Relaxed crystal structures

Al2HfSe5 (P-3m1), relaxed in r2SCAN+rVV10:
{"group": "P-3m1", "cell": {"a": 3.786, "c": 16.127}, "sites": [["Al", "2c", 0, 0, 0.3613], ["Hf", "1a", 0, 0, 0], ["Se", "1b", 0, 0, 0.5], ["Se", "2d", "1/3", "2/3", 0.0959], ["Se", "2d", "1/3", "2/3", 0.7058]]}

Al2HfSe5 (P21/m), relaxed in r2SCAN+rVV10:
{"group": "P2_1/m", "cell": {"a": 6.624, "b": 3.807, "c": 15.994, "beta": 90.77}, "sites": [["Hf", "2e", 0.1012, 0.75, 0.0984], ["Se", "2e", 0.2403, 0.25, 0.0015], ["Se", "2e", 0.4248, 0.75, 0.1854], ["Se", "2e", 0.8901, 0.25, 0.1826], ["Al", "2e", 0.4095, 0.75, 0.327], ["Al", "2e", 0.9135, 0.25, 0.3275], ["Se", "2e", 0.0795, 0.75, 0.3952], ["Se", "2e", 0.5824, 0.25, 0.3947]]}

Al2HfSe5 (Cmcm), relaxed in r2SCAN+rVV10:
{"group": "Cmcm", "cell": {"a": 3.777, "b": 12.768, "c": 18.193}, "sites": [["Hf", "4a", 0, 0, 0], ["Se", "8f", 0, 0.9193, 0.1382], ["Se", "8f", 0, 0.6369, 0.0402], ["Al", "8f", 0, 0.5378, 0.1545], ["Se", "4c", 0, 0.6568, 0.25]]}

Al2HfSe5 (C2/m), relaxed in r2SCAN+rVV10:
{"group": "C2/m", "cell": {"a": 14.047, "b": 3.796, "c": 17.362, "beta": 115.1}, "sites": [["Hf", "4i", 0.3306, 0, 0.1012], ["Se", "4i", 0.8713, 0, 1.012], ["Se", "4i", 0.5389, 0, 0.2028], ["Se", "4i", 0.7845, 0, 0.1859], ["Al", "4i", 0.8512, 0, 0.3397], ["Al", "4i", 0.0818, 0, 0.2986], ["Se", "4i", 0.0322, 0, 0.4097], ["Se", "4i", 0.2742, 0, 0.3794]]}

Al2HfSe5 (C2/m), relaxed in r2SCAN+rVV10:
{"group": "C2/m", "cell": {"a": 6.585, "b": 11.473, "c": 32.955, "beta": 94.45}, "sites": [["Al", "8j", 0.1784, 0.3472, 0.9705], ["Se", "8j", 0.189, 0.3421, 0.0453], ["Se", "4i", 0.1732, 0, 0.0619], ["Al", "8j", 0.0689, 0.3478, 0.1798], ["Al", "8j", 0.7123, 0.3462, 0.2386], ["Se", "8j", 0.0786, 0.3428, 0.2546], ["Se", "8j", 0.7019, 0.3413, 0.1639], ["Se", "4i", 0.0572, 0, 0.269], ["Se", "4i", 0.7172, 0, 0.1471], ["Hf", "4i", 0.4645, 0, 0.4062], ["Hf", "8j", 0.4642, 0.3335, 0.4063], ["Se", "4i", 0.1491, 0, 0.4528], ["Se", "8j", 0.1486, 0.3332, 0.4529], ["Se", "4i", 0.7792, 0, 0.3597], ["Se", "8j", 0.7804, 0.333, 0.3595]]}

Al2Se3 (C2/m), no spin, relaxed in r2SCAN+rVV10:
{"group": "C2/m", "cell": {"a": 20.203, "b": 3.832, "c": 6.674, "beta": 89.23}, "sites": [["Al", "4i", 0.0509, 0, 0.1395], ["Se", "4i", 0.0625, 0, 0.7904], ["Se", "4i", 0.6051, 0, 0.3092], ["Al", "4i", 0.7074, 0, 0.1392], ["Se", "4i", 0.7236, 0, 0.775]]}

Al2HfSe5 (P21/m), relaxed in r2SCAN+rVV10:
{"group": "P2_1/m", "cell": {"a": 6.032, "b": 3.778, "c": 93.403, "beta": 79.42}, "sites": [["Hf", "2e", 0.4491, 0.25, 0.0177], ["Hf", "2e", 0.3474, 0.75, 0.0531], ["Hf", "2e", 0.2463, 0.25, 0.0885], ["Hf", "2e", 0.147, 0.75, 0.124], ["Hf", "2e", 0.0573, 0.25, 0.1595], ["Se", "2e", 0.7732, 1.25, -0.0059], ["Se", "2e", 0.6715, -0.25, 0.0295], ["Se", "2e", 1.0236, 0.75, 0.0768], ["Se", "2e", 0.9235, 0.25, 0.1123], ["Se", "2e", 0.8298, 0.75, 0.148], ["Se", "2e", 0.7496, 0.25, 0.185], ["Se", "2e", 0.1251, 1.25, 0.0413], ["Se", "2e", 0.57, 0.25, 0.0649], ["Se", "2e", 0.4695, 0.75, 0.1003], ["Se", "2e", 0.3729, 0.25, 0.1355], ["Se", "2e", 0.2911, 0.75, 0.1703], ["Al", "2e", 0.9744, 0.75, 0.1906], ["Se", "2e", 0.1374, 0.75, 0.2111], ["Al", "2e", 0.8192, 0.75, 0.229], ["Se", "2e", 0.9246, 0.75, 0.2532], ["Se", "2e", 0.5578, 0.25, 0.2315], ["Al", "2e", 0.6625, 0.25, 0.2558], ["Se", "2e", 0.3526, 0.25, 0.2744], ["Al", "2e", 0.5515, 0.25, 0.2932], ["Se", "2e", 0.3021, 0.25, 0.3172], ["Se", "2e", 0.7973, 0.75, 0.2962], ["Al", "2e", 0.548, 0.75, 0.3201], ["Se", "2e", 0.7479, 0.75, 0.3389], ["Al", "2e", 0.4405, 0.75, 0.3577], ["Se", "2e", 0.5526, 0.75, 0.3817], ["Se", "2e", 0.1779, 0.25, 0.3606], ["Al", "2e", 0.29, 0.25, 0.3846], ["Se", "2e", -0.0173, 0.25, 0.4034], ["Al", "2e", 0.1834, 0.25, 0.4221], ["Se", "2e", 0.9353, 0.25, 0.4461], ["Se", "2e", 0.4296, 0.75, 0.425], ["Al", "2e", 0.1815, 0.75, 0.449], ["Se", "2e", 0.3823, 0.75, 0.4678], ["Al", "2e", 0.0751, 0.75, 0.4866], ["Se", "2e", 0.8125, 0.25, 0.4895]]}

Al2HfSe5 (P21/m), relaxed in r2SCAN+rVV10:
{"group": "P2_1/m", "cell": {"a": 12.57, "b": 3.799, "c": 35.778, "beta": 82.54}, "sites": [["Al", "2e", 0.0723, 0.25, 0.0814], ["Al", "2e", 0.3674, 0.25, 0.0815], ["Al", "2e", 0.8701, 0.75, 0.0737], ["Al", "2e", 0.5756, 0.75, 0.0736], ["Se", "2e", 0.8878, 0.25, 0.1154], ["Se", "2e", 0.5273, 0.25, 0.1153], ["Se", "2e", 0.0546, 0.75, 0.0397], ["Se", "2e", 0.4159, 0.75, 0.0398], ["Se", "2e", 0.2051, 0.25, 0.1208], ["Se", "2e", 0.7376, 0.75, 0.0342], ["Al", "2e", 0.0146, 0.25, 0.2369], ["Al", "2e", 0.3088, 0.25, 0.2348], ["Al", "2e", 0.8118, 0.75, 0.2306], ["Al", "2e", 0.516, 0.75, 0.2287], ["Se", "2e", 0.8312, 0.25, 0.2724], ["Se", "2e", 0.4652, 0.25, 0.2702], ["Se", "2e", -0.0056, 0.75, 0.1955], ["Se", "2e", 0.3595, 0.75, 0.1934], ["Se", "2e", 0.1494, 0.25, 0.2752], ["Se", "2e", 0.6802, 0.75, 0.1907], ["Se", "2e", 0.9999, 0.25, 0.3676], ["Se", "2e", 0.2533, 0.75, 0.3665], ["Se", "2e", 0.5034, 0.25, 0.3682], ["Se", "2e", 0.7509, 0.75, 0.3683], ["Hf", "2e", 0.1545, 0.25, 0.4108], ["Hf", "2e", 0.404, 0.75, 0.4119], ["Hf", "2e", 0.6541, 0.25, 0.4131], ["Hf", "2e", 0.904, 0.75, 0.4123], ["Se", "2e", 0.3053, 0.25, 0.456], ["Se", "2e", 0.5549, 0.75, 0.457], ["Se", "2e", 0.8067, 0.25, 0.4571], ["Se", "2e", 0.0579, 0.75, 0.4557]]}

Al2Se3 (Cmce), no spin, relaxed in r2SCAN+rVV10:
{"group": "Cmce", "cell": {"a": 11.683, "b": 6.663, "c": 13.614}, "sites": [["Al", "16g", 0.1533, 0.1895, 0.0703], ["Se", "8f", 0, 0.1519, 0.6451], ["Se", "16g", 0.1613, 0.1681, 0.8902]]}

Al2HfSe5 (C2/m), no spin, relaxed in r2SCAN+rVV10:
{"group": "C2/m", "cell": {"a": 6.59, "b": 11.481, "c": 32.79, "beta": 92.25}, "sites": [["Al", "8j", 0.1838, 0.3467, 0.9705], ["Se", "8j", 0.179, 0.3419, 0.0456], ["Se", "4i", 0.1557, 0, 0.0602], ["Hf", "4i", 0.5365, 0, 0.1977], ["Hf", "8j", 0.5365, 0.3336, 0.1977], ["Se", "4i", 0.213, 0, 0.2442], ["Se", "8j", 0.2115, 0.3329, 0.2445], ["Se", "4i", 0.86, 0, 0.1511], ["Se", "8j", 0.8616, 0.3329, 0.1509], ["Al", "8j", 0.257, 0.3461, 0.3657], ["Al", "8j", 0.8893, 0.3478, 0.4247], ["Se", "8j", 0.2531, 0.3412, 0.4406], ["Se", "8j", 0.894, 0.3427, 0.3496], ["Se", "4i", 0.2348, 0, 0.4574], ["Se", "4i", 0.9179, 0, 0.3353]]}

Al2HfSe5 (P3m1), relaxed in r2SCAN+rVV10:
{"group": "P3m1", "cell": {"a": 3.752, "c": 15.692}, "sites": [["Hf", "1a", 0, 0, 0], ["Se", "1b", "1/3", "2/3", 0.0983], ["Se", "1c", "2/3", "1/3", 0.8996], ["Se", "1c", "2/3", "1/3", 0.2982], ["Al", "1a", 0, 0, 0.376], ["Se", "1b", "1/3", "2/3", 0.4754], ["Al", "1b", "1/3", "2/3", 0.623], ["Se", "1a", 0, 0, 0.6928]]}

Al2HfSe5 (P21/m), relaxed in r2SCAN+rVV10:
{"group": "P2_1/m", "cell": {"a": 6.57, "b": 3.748, "c": 15.737, "beta": 98.25}, "sites": [["Hf", "2e", 0.1071, 0.25, 0.0994], ["Se", "2e", 0.2507, 0.75, 1.0019], ["Se", "2e", 0.4801, 0.25, 0.2007], ["Se", "2e", 0.9795, 0.75, 0.2006], ["Al", "2e", 0.3354, 0.75, 0.2679], ["Se", "2e", 0.3875, 0.75, 0.418], ["Se", "2e", 0.8829, 0.25, 0.4053], ["Al", "2e", 0.7851, 0.75, 0.4961]]}

Al2HfSe5 (Pnma), relaxed in r2SCAN+rVV10:
{"group": "Pnma", "cell": {"a": 17.36, "b": 3.724, "c": 12.745}, "sites": [["Hf", "4c", 0.0448, 0.75, 0.114], ["Al", "4c", 0.1531, 0.25, 0.3318], ["Al", "4c", 0.2294, 0.75, 0.5087], ["Se", "4c", 0.1473, 0.25, 0.5391], ["Se", "4c", 0.2551, 0.75, 0.3274], ["Se", "4c", 0.1578, 0.25, 0.1186], ["Se", "4c", 0.0517, 0.75, 0.3169], ["Se", "4c", 0.9398, 0.25, 0.1011]]}

Al2HfSe5 (P21/m), relaxed in r2SCAN+rVV10:
{"group": "P2_1/m", "cell": {"a": 6.545, "b": 3.751, "c": 78.345, "beta": 89.01}, "sites": [["Hf", "2e", 0.066, 0.25, 0.0199], ["Hf", "2e", 0.1985, 0.75, 0.0597], ["Hf", "2e", 0.3313, 0.25, 0.0995], ["Hf", "2e", 0.4681, 0.75, 0.1392], ["Hf", "2e", 0.6031, 0.25, 0.1789], ["Se", "2e", 0.2511, 0.75, 0.001], ["Se", "2e", 0.3833, 0.25, 0.0408], ["Se", "2e", 0.516, 0.75, 0.0806], ["Se", "2e", 0.6505, 0.25, 0.1202], ["Se", "2e", 0.7868, 0.75, 0.1598], ["Se", "2e", -0.0642, 0.25, 0.1993], ["Se", "2e", 0.8812, 0.75, 0.0388], ["Se", "2e", 0.0139, 0.25, 0.0786], ["Se", "2e", 0.1485, 0.75, 0.1185], ["Se", "2e", 0.2849, 0.25, 0.1584], ["Se", "2e", 0.4333, 0.75, 0.1989], ["Al", "2e", 0.7632, 0.75, 0.2125], ["Se", "2e", 0.7572, 0.75, 0.2423], ["Se", "2e", 0.2587, 0.25, 0.2398], ["Al", "2e", 0.1242, 0.75, 0.2578], ["Al", "2e", 0.5521, 0.25, 0.2596], ["Se", "2e", 0.9185, 0.25, 0.2749], ["Se", "2e", 0.4184, 0.75, 0.2776], ["Al", "2e", 0.9186, 0.25, 0.3047], ["Se", "2e", 0.7556, 0.75, 0.319], ["Se", "2e", 0.249, 0.25, 0.3189], ["Al", "2e", 0.086, 0.75, 0.3333], ["Se", "2e", 0.0871, 0.75, 0.363], ["Se", "2e", 0.5874, 0.25, 0.3604], ["Al", "2e", 0.4538, 0.75, 0.3785], ["Al", "2e", 0.8819, 0.25, 0.3802], ["Se", "2e", 0.2486, 0.25, 0.3956], ["Se", "2e", 0.7484, 0.75, 0.3982], ["Al", "2e", 0.25, 0.25, 0.4254], ["Se", "2e", 0.0872, 0.75, 0.4397], ["Se", "2e", 0.5806, 0.25, 0.4396], ["Al", "2e", 0.4178, 0.75, 0.4539], ["Se", "2e", 0.4192, 0.75, 0.4837], ["Se", "2e", 0.9195, 0.25, 0.4811], ["Al", "2e", 0.786, 0.75, 0.4992]]}

Al2HfSe5 (P63mc), relaxed in r2SCAN+rVV10:
{"group": "P6_3mc", "cell": {"a": 3.753, "c": 31.231}, "sites": [["Hf", "2b", "1/3", "2/3", 0], ["Se", "2a", 0, 0, 0.9496], ["Se", "2b", "1/3", "2/3", 0.5494], ["Se", "2a", 0, 0, 0.1499], ["Al", "2b", "1/3", "2/3", 0.1889], ["Se", "2b", "1/3", "2/3", 0.7389], ["Al", "2b", "1/3", "2/3", 0.813], ["Se", "2b", "1/3", "2/3", 0.3481]]}

Al2HfSe5 (R3m), relaxed in r2SCAN+rVV10:
{"group": "R3m", "cell": {"a": 3.752, "c": 46.848}, "sites": [["Hf", "3a", 0, 0, 0], ["Se", "3a", 0, 0, 0.2997], ["Se", "3a", 0, 0, 0.6996], ["Se", "3a", 0, 0, 0.4333], ["Al", "3a", 0, 0, 0.1261], ["Se", "3a", 0, 0, 0.8259], ["Al", "3a", 0, 0, 0.8754], ["Se", "3a", 0, 0, 0.5655]]}

Al2HfSe5 (C2/m), relaxed in r2SCAN+rVV10:
{"group": "C2/m", "cell": {"a": 68.724, "b": 3.744, "c": 12.5, "beta": 89.53}, "sites": [["Hf", "4i", 0.4055, 0, 0.7736], ["Hf", "4i", 0.9525, 0, 0.7584], ["Hf", "4i", 0.5, 0, 0.7527], ["Hf", "4i", 0.0472, 0, 0.7353], ["Al", "4i", 0.8393, 0, 0.1165], ["Al", "4i", 0.3092, 0, 0.8848], ["Al", "4i", 0.235, 0, 0.6141], ["Al", "4i", 0.3591, 0, 0.2978], ["Al", "4i", 0.7901, 0, 0.7018], ["Al", "4i", 0.7157, 0, 0.7971], ["Al", "4i", 0.8642, 0, 0.7951], ["Al", "4i", 0.589, 0, 0.7184], ["Se", "4i", 0.8371, 0, 0.3194], ["Se", "4i", 0.3113, 0, 0.6759], ["Se", "4i", 0.3638, 0, 0.1067], ["Se", "4i", 0.7844, 0, 0.8897], ["Se", "4i", 0.8355, 0, 0.9014], ["Se", "4i", 0.313, 0, 0.0931], ["Se", "4i", 0.3864, 0, 0.4065], ["Se", "4i", 0.2368, 0, 0.8223], ["Se", "4i", 0.7103, 0, 0.6096], ["Se", "4i", 0.2386, 0, 0.4047], ["Se", "4i", 0.3692, 0, 0.6776], ["Se", "4i", 0.9195, 0, 0.6425], ["Se", "4i", 0.4677, 0, 0.6323], ["Se", "4i", 0.0143, 0, 0.6229], ["Se", "4i", 0.5604, 0, 0.6032], ["Se", "4i", 0.8921, 0, 0.908], ["Se", "4i", 0.4377, 0, 0.8882], ["Se", "4i", 0.9843, 0, 0.8793], ["Se", "4i", 0.5325, 0, 0.8666], ["Se", "4i", 0.082, 0, 0.8373]]}

Al2HfSe5 (P3m1), relaxed in r2SCAN+rVV10:
{"group": "P3m1", "cell": {"a": 3.751, "c": 156.141}, "sites": [["Hf", "1a", 0, 0, 0], ["Hf", "1a", 0, 0, 0.0397], ["Hf", "1a", 0, 0, 0.0795], ["Hf", "1a", 0, 0, 0.1192], ["Hf", "1a", 0, 0, 0.159], ["Hf", "1a", 0, 0, 0.1987], ["Hf", "1a", 0, 0, 0.2385], ["Hf", "1a", 0, 0, 0.2782], ["Hf", "1a", 0, 0, 0.318], ["Hf", "1a", 0, 0, 0.3578], ["Se", "1b", "1/3", "2/3", 0.0099], ["Se", "1b", "1/3", "2/3", 0.0497], ["Se", "1b", "1/3", "2/3", 0.0894], ["Se", "1b", "1/3", "2/3", 0.1292], ["Se", "1b", "1/3", "2/3", 0.1689], ["Se", "1b", "1/3", "2/3", 0.2087], ["Se", "1b", "1/3", "2/3", 0.2485], ["Se", "1b", "1/3", "2/3", 0.2882], ["Se", "1b", "1/3", "2/3", 0.328], ["Se", "1b", "1/3", "2/3", 0.3677], ["Se", "1c", "2/3", "1/3", 0.9899], ["Se", "1c", "2/3", "1/3", 0.0297], ["Se", "1c", "2/3", "1/3", 0.0695], ["Se", "1c", "2/3", "1/3", 0.1092], ["Se", "1c", "2/3", "1/3", 0.149], ["Se", "1c", "2/3", "1/3", 0.1887], ["Se", "1c", "2/3", "1/3", 0.2285], ["Se", "1c", "2/3", "1/3", 0.2682], ["Se", "1c", "2/3", "1/3", 0.308], ["Se", "1c", "2/3", "1/3", 0.3477], ["Se", "1c", "2/3", "1/3", 0.3877], ["Al", "1a", 0, 0, 0.3956], ["Se", "1b", "1/3", "2/3", 0.4055], ["Al", "1b", "1/3", "2/3", 0.4204], ["Se", "1a", 0, 0, 0.4274], ["Se", "1c", "2/3", "1/3", 0.448], ["Al", "1b", "1/3", "2/3", 0.4559], ["Se", "1a", 0, 0, 0.4658], ["Al", "1a", 0, 0, 0.4807], ["Se", "1b", "1/3", "2/3", 0.4877], ["Se", "1c", "2/3", "1/3", 0.5083], ["Al", "1a", 0, 0, 0.5162], ["Se", "1b", "1/3", "2/3", 0.5261], ["Al", "1b", "1/3", "2/3", 0.541], ["Se", "1a", 0, 0, 0.548], ["Se", "1c", "2/3", "1/3", 0.5686], ["Al", "1b", "1/3", "2/3", 0.5765], ["Se", "1a", 0, 0, 0.5864], ["Al", "1a", 0, 0, 0.6013], ["Se", "1b", "1/3", "2/3", 0.6082], ["Se", "1c", "2/3", "1/3", 0.6289], ["Al", "1a", 0, 0, 0.6368], ["Se", "1b", "1/3", "2/3", 0.6467], ["Al", "1b", "1/3", "2/3", 0.6616], ["Se", "1a", 0, 0, 0.6685], ["Se", "1c", "2/3", "1/3", 0.6892], ["Al", "1b", "1/3", "2/3", 0.6971], ["Se", "1a", 0, 0, 0.707], ["Al", "1a", 0, 0, 0.7218], ["Se", "1b", "1/3", "2/3", 0.7288], ["Se", "1c", "2/3", "1/3", 0.7495], ["Al", "1a", 0, 0, 0.7573], ["Se", "1b", "1/3", "2/3", 0.7672], ["Al", "1b", "1/3", "2/3", 0.7821], ["Se", "1a", 0, 0, 0.7891], ["Se", "1c", "2/3", "1/3", 0.8097], ["Al", "1b", "1/3", "2/3", 0.8176], ["Se", "1a", 0, 0, 0.8275], ["Al", "1a", 0, 0, 0.8424], ["Se", "1b", "1/3", "2/3", 0.8494], ["Se", "1c", "2/3", "1/3", 0.87], ["Al", "1a", 0, 0, 0.8779], ["Se", "1b", "1/3", "2/3", 0.8878], ["Al", "1b", "1/3", "2/3", 0.9027], ["Se", "1a", 0, 0, 0.9096], ["Se", "1c", "2/3", "1/3", 0.9303], ["Al", "1b", "1/3", "2/3", 0.9382], ["Se", "1a", 0, 0, 0.9481], ["Al", "1a", 0, 0, 0.963], ["Se", "1b", "1/3", "2/3", 0.9699]]}

Al2HfSe5 (R3m), relaxed in r2SCAN+rVV10:
{"group": "R3m", "cell": {"a": 3.75, "c": 140.852}, "sites": [["Al", "3a", 0, 0, 0], ["Al", "3a", 0, 0, 0.0396], ["Al", "3a", 0, 0, 0.2386], ["Al", "3a", 0, 0, 0.3058], ["Al", "3a", 0, 0, 0.4005], ["Al", "3a", 0, 0, 0.5994], ["Hf", "3a", 0, 0, 0.4418], ["Hf", "3a", 0, 0, 0.4858], ["Hf", "3a", 0, 0, 0.5298], ["Se", "3a", 0, 0, 0.0749], ["Se", "3a", 0, 0, 0.1195], ["Se", "3a", 0, 0, 0.1635], ["Se", "3a", 0, 0, 0.2075], ["Se", "3a", 0, 0, 0.3411], ["Se", "3a", 0, 0, 0.384], ["Se", "3a", 0, 0, 0.5829], ["Se", "3a", 0, 0, 0.6305], ["Se", "3a", 0, 0, 0.6976], ["Se", "3a", 0, 0, 0.764], ["Se", "3a", 0, 0, 0.808], ["Se", "3a", 0, 0, 0.852], ["Se", "3a", 0, 0, 0.8965], ["Se", "3a", 0, 0, 0.9405], ["Se", "3a", 0, 0, 0.9835]]}
